Relaxed structures from a DFT study of these cases:
- HfCl4 adsorbed on a full inhibitor layer of acetic acid (bound by AcOH → C2H3O2* + ½ H2; 6.8 per nm²) on bare Co(0001)
- the reaction [C2H3O2]* + HfCl4 → Cl* + [C2H3O2]HfCl3* at a full inhibitor layer of acetic acid (bound by AcOH → C2H3O2* + ½ H2; 6.8 per nm²) on bare Co(0001)
- the reaction HfCl4 → HfCl3* + Cl* at a full inhibitor layer of acetic acid (bound by AcOH → C2H3O2* + ½ H2; 6.8 per nm²) on bare Co(0001)
- HfCl4 adsorbed on a full inhibitor layer of acetic acid (bound by AcOH → C2H3O2* + ½ H2; 6.8 per nm²), less one molecule per cell, on bare Co(0001)
- the reaction [C2H3O2]* + HfCl4 → Cl* + [C2H3O2]HfCl3* at a full inhibitor layer of acetic acid (bound by AcOH → C2H3O2* + ½ H2; 6.8 per nm²), less one molecule per cell, on bare Co(0001)

They can include metastable forms and reference structures, such as a clean host or a free molecule. Learned potentials proposed many of the starting structures, and made any amorphous part.

A slab (C20Cl4Co112H30HfO20, net moment 202.9 μB), relaxed in r2SCAN+rVV10 with the first 56 atoms held:
187
Lattice="13.0347 0 0 -6.5174 11.2884 0 0 0 30" pbc="T T F"
Co 3.724 0.537 6
Co 10.242 0.537 6
Co -0.466 1.344 6
Co 6.052 1.344 6
Co 1.862 2.15 6
Co 8.38 2.15 6
Co 4.19 2.957 6
Co 10.707 2.957 6
Co 0 3.763 6
Co 6.517 3.763 6
Co 2.328 4.569 6
Co 8.845 4.569 6
Co -1.862 5.375 6
Co 4.655 5.375 6
Co 0.465 6.182 6
Co 6.983 6.182 6
Co -3.724 6.988 6
Co 2.793 6.988 6
Co -1.397 7.794 6
Co 5.121 7.794 6
Co 0.931 8.601 6
Co 7.448 8.601 6
Co -3.259 9.407 6
Co 3.259 9.407 6
Co -0.931 10.213 6
Co 5.586 10.213 6
Co -5.121 11.02 6
Co 1.397 11.02 6
Co 5.121 0.269 8.001
Co 11.638 0.269 8.001
Co 0.931 1.075 8.001
Co 7.448 1.075 8.001
Co 3.259 1.881 8.001
Co 9.776 1.881 8.001
Co -0.931 2.688 8.001
Co 5.586 2.688 8.001
Co 1.397 3.494 8.001
Co 7.914 3.494 8.001
Co 3.724 4.3 8.001
Co 10.242 4.3 8.001
Co -0.465 5.107 8.001
Co 6.052 5.107 8.001
Co 1.862 5.913 8.001
Co 8.38 5.913 8.001
Co -2.328 6.719 8.001
Co 4.19 6.719 8.001
Co 0 7.526 8.001
Co 6.517 7.526 8.001
Co -4.19 8.332 8.001
Co 2.328 8.332 8.001
Co -1.862 9.138 8.001
Co 4.655 9.138 8.001
Co 0.466 9.945 8.001
Co 6.983 9.945 8.001
Co -3.724 10.751 8.001
Co 2.793 10.751 8.001
Co 3.73 0.534 10.02
Co 4.206 2.968 10.031
Co 10.734 2.982 10.046
Co 6.527 3.785 10.04
Co 6.987 6.184 10.041
Co 5.115 7.808 10.027
Co 0.967 8.597 10.028
Co 7.472 8.629 10.037
Co -0.919 10.221 10.019
Co 10.253 0.548 10.051
Co 6.077 1.348 10.07
Co -0.45 1.363 10.068
Co 1.857 2.172 10.062
Co 8.363 2.161 10.072
Co 0.009 3.781 10.125
Co 2.338 4.569 10.074
Co 8.853 4.588 10.074
Co -1.843 5.387 10.092
Co 4.644 5.369 10.074
Co 0.485 6.157 10.079
Co -3.706 6.988 10.078
Co 2.796 6.998 10.079
Co -1.397 7.789 10.05
Co -3.24 9.416 10.061
Co 3.266 9.418 10.103
Co 5.614 10.217 10.083
Co -5.092 11.026 10.117
Co 1.428 11.058 10.053
Co 3.258 1.869 11.896
Co 9.757 1.923 11.905
Co 0.022 7.534 11.896
Co 6.567 7.58 11.892
Co 0.503 9.946 11.874
Co 5.11 0.284 11.953
Co 11.598 0.275 11.973
Co 0.92 1.058 12.048
Co -0.959 2.694 12.03
Co 5.598 2.736 11.963
Co 7.915 3.491 12.027
Co 3.719 4.229 12.02
Co 10.227 4.317 12.014
Co 6.061 5.135 12.005
Co 1.9 5.904 12.024
Co 8.343 5.923 11.992
Co 4.245 6.737 11.984
Co -4.159 8.338 12
Co 4.694 9.105 12
Co -1.763 9.162 11.982
Co -3.622 10.742 12.02
Co 1.383 3.44 12.086
Co -0.48 5.167 12.107
Co -2.354 6.769 12.063
Co 2.341 8.322 12.08
Co 6.981 10.021 12.112
Co 2.867 10.761 12.087
Co 7.443 1.111 12.155
O 1.392 10.723 13.529
O 9.144 3.612 13.676
O 5.19 6.04 13.677
O 7.648 8.212 13.681
O -5.814 11.236 13.84
O 4.163 11.255 13.826
Cl 5.731 1.448 13.853
O -1.216 8.995 13.91
O -0.969 2.641 14
O 1.232 3.034 14.011
O 3.909 4.252 14.016
O 1.864 6.006 13.974
O 8.045 6.04 13.982
O -2.532 7.2 14.026
O 4.902 9.155 13.994
O -3.651 10.714 14.009
O -0.314 5.537 14.065
O 2.006 8.693 14.18
C 4.472 5.269 14.444
C 7.751 7.16 14.433
C 1.547 9.811 14.453
C 4.59 10.251 14.51
C -4.754 10.96 14.535
C 0.129 2.813 14.597
C 0.787 5.859 14.603
C -1.886 8.137 14.564
C 9.007 3.758 14.924
H -2.321 5.03 15.06
O 7.984 3.267 15.519
C 10.044 4.47 15.706
C 1.137 10.233 15.818
H 0.077 10.491 15.793
C 4.351 5.701 15.864
H 4.082 6.76 15.873
C 7.497 7.34 15.89
H 6.536 7.84 16.016
C 4.693 10.424 15.988
C -4.896 10.903 16.017
C 0.133 2.79 16.097
C 0.824 6.109 16.084
C -1.926 8.286 16.056
H 1.681 11.141 16.087
H 11.795 0.028 16.203
H 10.597 3.714 16.266
H 1.289 7.08 16.258
H 8.27 7.983 16.313
H -2.477 9.199 16.29
H -5.533 10.055 16.27
H 1.133 0.513 16.381
O 3.52 1.936 16.383
H -0.224 3.759 16.449
H 3.596 5.11 16.37
H 9.56 5.119 16.439
H 5.307 5.578 16.373
H 7.498 6.385 16.409
H -0.919 8.419 16.447
H 3.709 10.601 16.417
H -0.568 2.047 16.475
H 1.143 2.627 16.469
H -0.171 6.076 16.52
H -2.401 7.43 16.528
H 5.14 9.549 16.454
H -3.924 10.819 16.491
H 1.453 5.357 16.561
H 1.327 9.465 16.565
O 5.488 2.922 16.765
C 4.222 2.63 17.077
Hf 7.348 2.642 17.378
Cl 9.575 1.712 17.669
C 3.771 3.226 18.385
H 2.685 3.257 18.438
H 4.2 4.215 18.547
Cl 6.501 0.763 18.595
Cl 7.514 4.534 18.739
H 4.142 2.578 19.183

A slab (C20Cl4Co112H30HfO20, net moment 202.7 μB), relaxed in r2SCAN+rVV10 with the first 56 atoms held:
187
Lattice="13.0347 0 0 -6.5174 11.2884 0 0 0 30" pbc="T T F"
Co 3.724 0.537 6
Co 10.242 0.537 6
Co -0.466 1.344 6
Co 6.052 1.344 6
Co 1.862 2.15 6
Co 8.38 2.15 6
Co 4.19 2.957 6
Co 10.707 2.957 6
Co 0 3.763 6
Co 6.517 3.763 6
Co 2.328 4.569 6
Co 8.845 4.569 6
Co -1.862 5.375 6
Co 4.655 5.375 6
Co 0.465 6.182 6
Co 6.983 6.182 6
Co -3.724 6.988 6
Co 2.793 6.988 6
Co -1.397 7.794 6
Co 5.121 7.794 6
Co 0.931 8.601 6
Co 7.448 8.601 6
Co -3.259 9.407 6
Co 3.259 9.407 6
Co -0.931 10.213 6
Co 5.586 10.213 6
Co -5.121 11.02 6
Co 1.397 11.02 6
Co 5.121 0.269 8.001
Co 11.638 0.269 8.001
Co 0.931 1.075 8.001
Co 7.448 1.075 8.001
Co 3.259 1.881 8.001
Co 9.776 1.881 8.001
Co -0.931 2.688 8.001
Co 5.586 2.688 8.001
Co 1.397 3.494 8.001
Co 7.914 3.494 8.001
Co 3.724 4.3 8.001
Co 10.242 4.3 8.001
Co -0.465 5.107 8.001
Co 6.052 5.107 8.001
Co 1.862 5.913 8.001
Co 8.38 5.913 8.001
Co -2.328 6.719 8.001
Co 4.19 6.719 8.001
Co 0 7.526 8.001
Co 6.517 7.526 8.001
Co -4.19 8.332 8.001
Co 2.328 8.332 8.001
Co -1.862 9.138 8.001
Co 4.655 9.138 8.001
Co 0.466 9.945 8.001
Co 6.983 9.945 8.001
Co -3.724 10.751 8.001
Co 2.793 10.751 8.001
Co 10.266 0.542 10.03
Co 1.885 2.176 10.036
Co 10.725 2.979 10.044
Co 6.547 3.748 10.042
Co 2.344 4.556 10.041
Co 4.675 5.392 10.041
Co 0.47 6.225 10.044
Co 2.825 7.003 10.026
Co 0.927 8.606 10.046
Co 3.272 9.401 10.017
Co -5.095 11.013 10.038
Co 1.39 11.035 10.035
Co 3.737 0.557 10.106
Co -0.479 1.347 10.058
Co 6.061 1.35 10.109
Co 8.378 2.161 10.08
Co 4.223 2.964 10.054
Co 0.01 3.767 10.057
Co 8.853 4.581 10.115
Co -1.873 5.385 10.053
Co 7.03 6.207 10.055
Co -3.706 7.009 10.07
Co -1.374 7.832 10.138
Co 5.157 7.805 10.057
Co 7.469 8.603 10.064
Co -3.243 9.42 10.11
Co -0.951 10.24 10.072
Co 5.582 10.213 10.085
Co 0.951 1.114 11.872
Co 9.812 1.877 11.931
Co -0.445 5.132 11.914
Co 6.112 5.086 11.877
Co 1.881 5.934 11.882
Co 2.316 8.35 11.947
Co 0.442 9.932 11.937
Co 2.807 10.726 11.89
Co 7.492 1.015 12.033
Co 3.237 1.988 12.013
Co -0.879 2.665 12.019
Co 5.625 2.718 12.044
Co 1.383 3.581 12.025
Co 3.768 4.341 11.976
Co 10.301 4.273 12.033
Co -2.312 6.72 11.997
Co 4.146 6.719 12.006
Co 6.484 7.49 12.02
Co -4.212 8.353 12.042
Co 4.597 9.079 11.999
Co 6.985 9.938 11.966
Co -3.757 10.846 12.05
Co 11.703 0.248 12.111
Co 5.133 0.297 12.088
Co 7.979 3.47 12.082
Co 8.408 5.929 12.067
Co -1.908 9.191 12.106
Co 0.024 7.503 12.205
O 10.064 0.661 13.548
O 3.824 5.543 13.667
O -1.068 6.558 13.681
O 6.215 10.709 13.692
O 6.28 7.115 13.948
O 5.246 0.47 14.036
O 7.899 0.691 14.026
O 2.927 2.055 13.972
O -0.557 2.426 13.98
O 5.69 2.658 13.989
O 8.321 3.288 14.008
O 1.013 4.016 13.951
O 10.358 4.193 14.014
O 8.159 5.921 14.048
O -4.226 8.502 13.996
Cl 1.289 8.879 13.98
O 4.591 9.222 14.013
O -4.107 11.182 13.982
O -2.08 9.107 14.077
C 9.073 0.557 14.393
C 5.544 9.895 14.445
C 2.613 0.988 14.568
C 5.563 1.556 14.594
C 0.215 3.239 14.559
C 9.355 3.695 14.597
C 7.157 6.462 14.581
C -3.197 8.893 14.619
C 3.58 5.621 14.903
C -0.866 6.472 14.928
H 3.358 3.6 15.342
H -2.949 6.352 15.382
O 0.311 6.489 15.399
O 3.101 6.683 15.412
H 4.945 4.219 15.65
C 9.429 0.227 15.796
C 3.887 4.457 15.763
H 7.011 9.353 15.804
H 3.23 10.472 15.822
C -1.988 6.365 15.887
C 6.01 9.784 15.851
H 10.277 0.829 16.122
C 2.484 1.03 16.065
C 5.816 1.548 16.074
C 0.158 3.309 16.055
C 9.382 3.561 16.096
C 6.958 6.285 16.062
C -3.363 9.122 16.093
H -4.11 9.897 16.218
H 6.736 2.099 16.262
H -0.618 4.021 16.332
H 6.916 5.218 16.289
H 6.09 10.776 16.298
H 5.901 0.529 16.443
H 1.556 0.552 16.374
H 2.514 2.048 16.438
H 8.652 2.828 16.425
H 10.374 3.276 16.442
H 6.046 6.772 16.398
H 5.354 9.153 16.439
H 8.577 0.34 16.461
H 3.309 0.472 16.504
H -0.11 2.341 16.474
H 1.087 3.68 16.477
H 9.126 4.521 16.543
H -1.86 5.465 16.484
H 5.015 2.068 16.601
H 7.811 6.697 16.604
H -1.889 7.201 16.579
Hf 1.655 7.502 16.595
H -3.753 8.231 16.58
H -2.43 9.425 16.558
H 3.625 4.641 16.802
Cl 0.043 9.155 17.181
Cl 3.361 8.667 17.798
Cl 1.381 5.873 18.259

A slab (C18Cl4Co112H27HfO18, net moment 202.3 μB), relaxed in r2SCAN+rVV10 with the first 56 atoms held:
180
Lattice="13.0347 0 0 -6.5174 11.2884 0 0 0 27.5" pbc="T T F"
Co 3.724 0.537 6
Co 10.242 0.537 6
Co -0.466 1.344 6
Co 6.052 1.344 6
Co 1.862 2.15 6
Co 8.38 2.15 6
Co 4.19 2.957 6
Co 10.707 2.957 6
Co 0 3.763 6
Co 6.517 3.763 6
Co 2.328 4.569 6
Co 8.845 4.569 6
Co -1.862 5.375 6
Co 4.655 5.375 6
Co 0.465 6.182 6
Co 6.983 6.182 6
Co -3.724 6.988 6
Co 2.793 6.988 6
Co -1.397 7.794 6
Co 5.121 7.794 6
Co 0.931 8.601 6
Co 7.448 8.601 6
Co -3.259 9.407 6
Co 3.259 9.407 6
Co -0.931 10.213 6
Co 5.586 10.213 6
Co -5.121 11.02 6
Co 1.397 11.02 6
Co 5.121 0.269 8.001
Co 11.638 0.269 8.001
Co 0.931 1.075 8.001
Co 7.448 1.075 8.001
Co 3.259 1.881 8.001
Co 9.776 1.881 8.001
Co -0.931 2.688 8.001
Co 5.586 2.688 8.001
Co 1.397 3.494 8.001
Co 7.914 3.494 8.001
Co 3.724 4.3 8.001
Co 10.242 4.3 8.001
Co -0.465 5.107 8.001
Co 6.052 5.107 8.001
Co 1.862 5.913 8.001
Co 8.38 5.913 8.001
Co -2.328 6.719 8.001
Co 4.19 6.719 8.001
Co 0 7.526 8.001
Co 6.517 7.526 8.001
Co -4.19 8.332 8.001
Co 2.328 8.332 8.001
Co -1.862 9.138 8.001
Co 4.655 9.138 8.001
Co 0.466 9.945 8.001
Co 6.983 9.945 8.001
Co -3.724 10.751 8.001
Co 2.793 10.751 8.001
Co 8.394 2.152 10.024
Co 4.229 2.975 10.034
Co 0.48 6.178 10.049
Co 2.824 6.997 10.042
Co 0.941 8.626 10.046
Co 7.46 8.618 10.021
Co 3.734 0.53 10.054
Co 10.253 0.532 10.09
Co -0.464 1.342 10.081
Co 6.041 1.351 10.071
Co 1.85 2.174 10.062
Co 10.722 2.968 10.069
Co 0.015 3.768 10.077
Co 6.534 3.765 10.062
Co 2.337 4.581 10.071
Co 8.874 4.586 10.08
Co -1.848 5.372 10.076
Co 4.677 5.385 10.071
Co 7.02 6.18 10.066
Co -3.699 6.985 10.064
Co -1.392 7.818 10.058
Co 5.126 7.813 10.066
Co -3.242 9.433 10.067
Co 3.278 9.43 10.067
Co -0.921 10.225 10.076
Co 5.579 10.23 10.081
Co 1.413 11.014 10.07
Co -5.108 11.05 10.064
Co 7.432 1.073 11.905
Co 3.279 1.892 11.884
Co 0.036 7.535 11.922
Co 6.556 7.535 11.95
Co -4.167 8.325 11.945
Co 2.362 8.324 11.943
Co 6.976 9.979 11.93
Co 5.083 0.291 12.049
Co 0.956 1.114 12.03
Co 9.792 1.888 11.983
Co -0.945 2.661 12.008
Co 7.932 3.5 11.965
Co 3.727 4.284 11.964
Co 10.248 4.292 12.041
Co -0.443 5.124 12.022
Co 6.097 5.119 12.001
Co 1.9 5.98 11.977
Co -2.256 6.698 11.999
Co 4.269 6.693 12.032
Co -1.893 9.125 12.044
Co 4.651 9.118 12.027
Co 0.44 9.963 12.028
Co -3.761 10.752 12.033
Co 11.65 0.274 12.105
Co 5.623 2.711 12.053
Co 1.473 3.536 12.07
Co 8.421 5.92 12.058
Co 2.773 10.764 12.064
O 8.656 2.439 13.649
O -0.245 3.755 13.624
O 7.516 8.264 13.6
O 5.258 5.986 13.781
O -1.713 6.668 13.911
O 4.901 0.529 13.987
O 1.218 1.257 13.99
O 5.777 2.582 14.043
O -2.048 8.874 13.987
O 4.74 9.057 13.994
O 0.483 10.029 13.987
O -4.131 10.648 13.974
O 2.543 10.882 14.037
O 10.103 4.078 14.082
O 8.375 6.269 14.092
Cl 1.599 7.227 14.078
O 5.299 11.223 14.06
Cl 2.908 3.799 14.175
C 7.978 7.393 14.441
C 9.281 3.228 14.463
C -1.803 7.77 14.538
C 1.851 0.33 14.571
C 5.33 1.538 14.603
C 4.982 10.13 14.612
C 1.49 10.467 14.601
C -0.193 3.8 14.885
C 5.114 5.796 15.008
H 11.869 1.909 15.145
H 7.002 4.838 15.242
O 0.364 4.782 15.487
O 4.066 6.206 15.638
C -0.743 2.719 15.735
C 6.116 5.061 15.822
C 8.969 3.046 15.915
C 8.008 7.833 15.868
H -4.511 8.794 15.908
H 7.897 2.906 16.031
Hf 2.176 5.575 15.95
C -1.571 7.758 16.017
C 1.973 0.397 16.066
C 5.277 1.496 16.105
C 4.936 10.092 16.115
C 1.443 10.473 16.101
H 5.642 4.137 16.156
H -0.509 7.95 16.184
H 6.984 7.999 16.209
H 9.459 2.133 16.26
H 5.004 0.501 16.444
H 2.282 1.4 16.365
H 0.075 2.344 16.353
H -1.471 3.164 16.414
H -1.809 6.785 16.445
H -3.828 10.952 16.427
H 8.382 0.109 16.495
H 0.997 0.212 16.52
H 6.241 1.776 16.532
H 4.536 2.215 16.463
H 9.315 3.895 16.5
H 8.502 7.099 16.499
H -2.132 8.556 16.5
H 4.397 9.211 16.46
H 2.047 9.644 16.472
H 5.955 10.052 16.504
H 0.423 10.337 16.452
H 4.471 11 16.498
H 6.354 5.64 16.715
Cl 2.708 3.892 17.56
Cl 1.62 7.177 17.592

A slab (C18Cl4Co112H27HfO18, net moment 202.4 μB), relaxed in r2SCAN+rVV10 with the first 56 atoms held:
180
Lattice="13.0347 0 0 -6.5174 11.2884 0 0 0 27.5" pbc="T T F"
Co 3.724 0.537 6
Co 10.242 0.537 6
Co -0.466 1.344 6
Co 6.052 1.344 6
Co 1.862 2.15 6
Co 8.38 2.15 6
Co 4.19 2.957 6
Co 10.707 2.957 6
Co 0 3.763 6
Co 6.517 3.763 6
Co 2.328 4.569 6
Co 8.845 4.569 6
Co -1.862 5.375 6
Co 4.655 5.375 6
Co 0.465 6.182 6
Co 6.983 6.182 6
Co -3.724 6.988 6
Co 2.793 6.988 6
Co -1.397 7.794 6
Co 5.121 7.794 6
Co 0.931 8.601 6
Co 7.448 8.601 6
Co -3.259 9.407 6
Co 3.259 9.407 6
Co -0.931 10.213 6
Co 5.586 10.213 6
Co -5.121 11.02 6
Co 1.397 11.02 6
Co 5.121 0.269 8.001
Co 11.638 0.269 8.001
Co 0.931 1.075 8.001
Co 7.448 1.075 8.001
Co 3.259 1.881 8.001
Co 9.776 1.881 8.001
Co -0.931 2.688 8.001
Co 5.586 2.688 8.001
Co 1.397 3.494 8.001
Co 7.914 3.494 8.001
Co 3.724 4.3 8.001
Co 10.242 4.3 8.001
Co -0.465 5.107 8.001
Co 6.052 5.107 8.001
Co 1.862 5.913 8.001
Co 8.38 5.913 8.001
Co -2.328 6.719 8.001
Co 4.19 6.719 8.001
Co 0 7.526 8.001
Co 6.517 7.526 8.001
Co -4.19 8.332 8.001
Co 2.328 8.332 8.001
Co -1.862 9.138 8.001
Co 4.655 9.138 8.001
Co 0.466 9.945 8.001
Co 6.983 9.945 8.001
Co -3.724 10.751 8.001
Co 2.793 10.751 8.001
Co 1.856 2.153 10.038
Co 10.715 2.939 10.048
Co 4.208 2.962 10.037
Co 2.338 4.587 10.027
Co 8.843 4.581 10.045
Co 5.125 7.809 10.047
Co 0.946 8.609 10.01
Co 7.465 8.616 10.016
Co -0.94 10.221 10.028
Co 3.726 0.543 10.065
Co 10.263 0.545 10.121
Co -0.463 1.339 10.091
Co 6.078 1.359 10.065
Co 8.404 2.16 10.102
Co -0.003 3.772 10.063
Co 6.539 3.764 10.057
Co -1.839 5.406 10.061
Co 4.683 5.386 10.052
Co 0.484 6.172 10.073
Co 7.014 6.185 10.066
Co -3.694 6.983 10.08
Co 2.82 6.983 10.075
Co -1.395 7.81 10.085
Co -3.244 9.44 10.101
Co 3.274 9.424 10.058
Co 5.584 10.229 10.08
Co -5.09 11.052 10.102
Co 1.43 11.054 10.054
Co 1.437 3.509 11.917
Co 3.7 4.306 11.914
Co 10.233 4.317 11.887
Co 0.041 7.522 11.937
Co 6.568 7.546 11.938
Co 2.348 8.312 11.944
Co 0.441 9.941 11.864
Co 6.984 9.98 11.927
Co 5.117 0.29 11.966
Co 7.416 1.045 12.027
Co 0.928 1.148 12.041
Co 3.291 1.887 11.962
Co -0.939 2.721 11.999
Co 5.594 2.758 11.989
Co 7.922 3.496 12.036
Co -0.484 5.087 12.039
Co 6.055 5.142 11.984
Co 8.41 5.896 12.047
Co 4.256 6.707 12.016
Co -4.175 8.311 11.96
Co 4.663 9.102 12.012
Co 2.765 10.721 12.034
Co 11.653 0.246 12.118
Co 9.795 1.89 12.078
Co 1.867 5.944 12.099
Co -2.282 6.742 12.086
Co -1.848 9.155 12.056
Co -3.776 10.708 12.177
O 7.497 8.147 13.622
O 4.131 0.976 13.665
O -0.76 4.013 13.794
O 5.157 5.958 13.78
O 7.147 0.575 13.964
O 1.119 1.268 14.009
O 5.414 2.763 13.996
O 8.027 3.472 13.976
Cl 2.498 4.074 14.034
O 4.759 9.015 13.966
O -1.708 9.104 14.032
O 2.397 10.506 13.973
O 9.76 2.068 14.062
O 8.291 6.12 14.078
O -2.084 6.896 14.057
Cl 1.356 7.501 14.09
O -4.448 10.535 14.053
O 5.192 11.206 14.082
C 4.808 1.771 14.433
C 7.912 7.242 14.448
C 1.418 11.055 14.542
C 1.591 0.273 14.621
C 8.883 2.797 14.604
C -1.862 7.999 14.632
C 4.899 10.094 14.605
C -0.49 4.045 15.013
C 4.928 5.801 14.999
H 11.793 2.077 15.368
H 6.73 4.714 15.354
O 0.095 5.068 15.55
O 3.858 6.276 15.544
C 4.79 1.473 15.894
C -0.806 2.909 15.915
C 5.849 5.05 15.891
Hf 1.94 5.797 15.933
C 7.91 7.648 15.885
H -4.568 8.582 15.968
H 0.111 10.328 16.035
C 1.132 10.709 15.973
C 1.562 0.309 16.122
H 4.566 0.422 16.061
C 8.841 2.899 16.105
C -1.741 8.006 16.128
C 4.729 10.028 16.098
H 6.882 7.863 16.187
H 5.747 1.74 16.336
H 5.294 4.193 16.28
H 1.823 9.957 16.34
H 4.015 2.085 16.366
H 0.121 2.617 16.409
H 7.809 2.817 16.444
H 9.196 3.892 16.395
H -0.684 8.079 16.391
H 4.036 9.229 16.356
H 0.527 0.216 16.451
H 1.925 1.274 16.476
H 8.34 6.879 16.52
H -2.242 8.88 16.544
H 4.378 10.985 16.483
H 7.705 0.314 16.596
H 9.46 2.139 16.575
H -2.138 7.09 16.559
H 5.691 9.802 16.565
H -4.36 10.795 16.552
H -1.475 3.267 16.7
H 6.097 5.673 16.752
Cl 2.477 4.036 17.46
Cl 1.561 7.422 17.601

A slab (C18Co112H27O18, net moment 202.5 μB), relaxed in r2SCAN+rVV10 with the first 56 atoms held:
175
Lattice="13.0347 0 0 -6.5174 11.2884 0 0 0 25" pbc="T T F"
Co 3.724 0.537 6
Co 10.242 0.537 6
Co -0.466 1.344 6
Co 6.052 1.344 6
Co 1.862 2.15 6
Co 8.38 2.15 6
Co 4.19 2.957 6
Co 10.707 2.957 6
Co 0 3.763 6
Co 6.517 3.763 6
Co 2.328 4.569 6
Co 8.845 4.569 6
Co -1.862 5.375 6
Co 4.655 5.375 6
Co 0.465 6.182 6
Co 6.983 6.182 6
Co -3.724 6.988 6
Co 2.793 6.988 6
Co -1.397 7.794 6
Co 5.121 7.794 6
Co 0.931 8.601 6
Co 7.448 8.601 6
Co -3.259 9.407 6
Co 3.259 9.407 6
Co -0.931 10.213 6
Co 5.586 10.213 6
Co -5.121 11.02 6
Co 1.397 11.02 6
Co 5.121 0.269 8.001
Co 11.638 0.269 8.001
Co 0.931 1.075 8.001
Co 7.448 1.075 8.001
Co 3.259 1.881 8.001
Co 9.776 1.881 8.001
Co -0.931 2.688 8.001
Co 5.586 2.688 8.001
Co 1.397 3.494 8.001
Co 7.914 3.494 8.001
Co 3.724 4.3 8.001
Co 10.242 4.3 8.001
Co -0.465 5.107 8.001
Co 6.052 5.107 8.001
Co 1.862 5.913 8.001
Co 8.38 5.913 8.001
Co -2.328 6.719 8.001
Co 4.19 6.719 8.001
Co 0 7.526 8.001
Co 6.517 7.526 8.001
Co -4.19 8.332 8.001
Co 2.328 8.332 8.001
Co -1.862 9.138 8.001
Co 4.655 9.138 8.001
Co 0.466 9.945 8.001
Co 6.983 9.945 8.001
Co -3.724 10.751 8.001
Co 2.793 10.751 8.001
Co 10.729 2.933 10.041
Co 6.542 3.748 10.035
Co 8.85 4.562 10.024
Co 4.669 5.381 10.031
Co 7.009 6.207 10.031
Co -3.692 6.996 10.035
Co 2.807 6.998 10.045
Co 0.925 8.6 10.014
Co -0.936 10.232 10.044
Co 3.727 0.547 10.053
Co 10.261 0.547 10.122
Co -0.458 1.332 10.098
Co 6.067 1.362 10.072
Co 1.854 2.162 10.059
Co 8.4 2.159 10.116
Co 4.2 2.977 10.056
Co 0.026 3.768 10.079
Co 2.337 4.582 10.082
Co -1.838 5.4 10.07
Co 0.488 6.179 10.061
Co -1.41 7.823 10.101
Co 5.146 7.814 10.052
Co 7.455 8.613 10.055
Co -3.242 9.428 10.071
Co 3.277 9.435 10.065
Co 5.586 10.228 10.094
Co -5.114 11.051 10.092
Co 1.423 11.058 10.062
Co 3.286 1.89 11.946
Co 10.236 4.295 11.878
Co 6.112 5.125 11.876
Co 8.42 5.926 11.943
Co 4.206 6.706 11.941
Co -4.161 8.296 11.947
Co 2.31 8.334 11.913
Co 0.452 9.936 11.89
Co 5.1 0.326 11.999
Co 7.408 1.083 12.033
Co -0.935 2.694 11.996
Co 5.594 2.769 12.007
Co 1.493 3.506 12.027
Co 3.74 4.375 12.035
Co -0.48 5.046 12.047
Co 1.841 5.972 12.018
Co -0.007 7.507 11.975
Co 6.533 7.508 12.024
Co 4.654 9.092 12.027
Co 7.015 9.916 11.985
Co -3.751 10.681 12.05
Co 11.631 0.226 12.118
Co 0.929 1.118 12.054
Co 9.788 1.893 12.078
Co 7.941 3.546 12.055
Co -2.251 6.694 12.127
Co -1.84 9.209 12.051
Co 2.733 10.726 12.051
O 4.073 0.989 13.737
O 4.11 5.554 13.72
O 8.959 7.029 13.671
O -4.871 10.109 13.747
O -0.743 3.892 13.767
O -0.998 7.016 13.781
O 7.184 0.778 14.012
O 5.312 2.835 13.996
O 8.228 3.743 14.014
O 2.027 6.299 14.048
O 4.578 9.03 13.989
O 2.144 10.39 13.961
O 1.096 0.956 14.072
O 9.764 2.109 14.052
O 1.449 3.584 14.05
O 6.782 7.364 14.056
O -1.716 9.109 14.105
O 5.06 11.213 14.085
C 4.612 1.919 14.459
C 0.296 3.682 14.505
C 3.165 6.01 14.471
C 7.938 7.169 14.461
C -1.289 8.021 14.535
C -5.1 11.13 14.509
C 9.037 2.972 14.609
C 4.77 10.107 14.616
C 1.304 11.128 14.556
C 4.301 1.895 15.923
C 3.529 6.214 15.907
H 4.315 6.973 15.934
C 8.225 7.065 15.925
H 3.272 2.246 16.041
C 0.037 3.53 15.97
C -1.057 7.805 16.001
C -4.934 10.887 15.976
C 1.04 10.864 16.014
H -0.591 2.646 16.104
C 9.165 3.133 16.101
H 8.625 6.07 16.129
H -0.005 7.551 16.146
C 4.641 10.05 16.115
H -4.046 7.797 16.194
H -3.902 10.575 16.153
H -0.007 11.061 16.24
H 4.352 0.878 16.306
H 9.81 3.995 16.297
H -0.52 4.394 16.336
H 3.949 5.289 16.306
H -1.643 6.944 16.329
H 1.299 9.839 16.273
H -5.578 10.06 16.277
H 3.606 9.807 16.358
H 9.63 2.255 16.544
H 4.977 2.551 16.466
H 8.19 3.328 16.546
H 0.968 3.417 16.522
H 2.67 6.535 16.491
H 7.322 7.226 16.509
H 5.263 9.244 16.509
H 8.169 0.254 16.612
H 1.351 0.489 16.554
H -1.32 8.686 16.581
H 4.914 10.999 16.571
